Relaxed surfaces of BeZnTe2 (I-42d)

Miller indices refer to the conventional cell with roughly a = 5.9 Å, c = 11.7 Å. A slab's termination, or an adsorbate's site, needn't be the most stable one. Unless it was free, the lattice is the bulk crystal's, which may come from another functional.

A (110) slab (6 Be, 12 Te and 6 Zn atoms), relaxed in r2SCAN:
24
Lattice="7.1797 0 0 -2.3345 6.7896 0 0 0 24.9038" pbc="T T F"
Te 0.103 2.634 6.95
Te 2.315 5.873 7.186
Zn 6.91 0.209 7.739
Be 2.136 3.56 7.752
Te 3.629 2.421 9.218
Zn -1.06 3.328 9.212
Be 1.324 6.74 9.257
Te -1.001 5.958 9.481
Te 2.57 5.994 11.28
Zn 2.495 3.356 11.435
Te 0.025 2.412 11.471
Be -2.263 6.736 11.454
Be -1.095 3.341 13.45
Te -1.143 5.807 13.433
Zn 1.328 6.751 13.469
Te 3.737 2.599 13.623
Te 0.166 2.563 15.423
Be 2.491 3.346 15.647
Te 2.462 5.816 15.686
Zn -2.227 6.723 15.692
Be 3.303 0.165 17.152
Zn 5.743 3.604 17.165
Te 3.482 2.479 17.718
Te -1.064 6.029 17.954

A (102) slab (10 Be, 20 Te and 10 Zn atoms), relaxed in r2SCAN:
40
Lattice="5.8981 0 0 0 16.6062 0 0 0 22.7791" pbc="T T F"
Te 1.514 4.349 6.966
Te 1.29 0.014 7.08
Te 1.631 8.323 7.083
Te 1.411 12.294 7.201
Zn 2.61 2.138 7.695
Zn 2.613 14.507 7.733
Be 2.645 6.286 7.754
Be 2.646 10.351 7.795
Zn 0.159 4.167 9.226
Be 0.121 16.603 9.233
Zn 0.135 8.305 9.259
Te 4.514 10.47 9.252
Be 0.092 12.44 9.263
Te 4.682 14.525 9.282
Te 4.558 1.984 9.389
Te 4.394 6.232 9.362
Te 1.558 0.098 11.265
Be 3.066 2.063 11.349
Zn 3.034 14.514 11.347
Te 1.722 4.132 11.39
Be 3.066 6.202 11.43
Zn 3.034 10.357 11.432
Te 1.388 12.436 11.39
Te 1.558 8.167 11.514
Te 4.394 2.033 13.417
Te 4.558 6.281 13.39
Be 0.121 8.268 13.546
Te 4.682 10.346 13.497
Be 0.092 12.431 13.516
Te 4.514 14.402 13.527
Zn 0.135 16.566 13.52
Zn 0.159 4.098 13.553
Be 2.645 1.979 15.025
Zn 2.613 10.364 15.046
Be 2.646 14.52 14.984
Zn 2.61 6.127 15.085
Te 1.411 12.577 15.578
Te 1.29 8.251 15.699
Te 1.631 16.549 15.696
Te 1.514 3.916 15.813
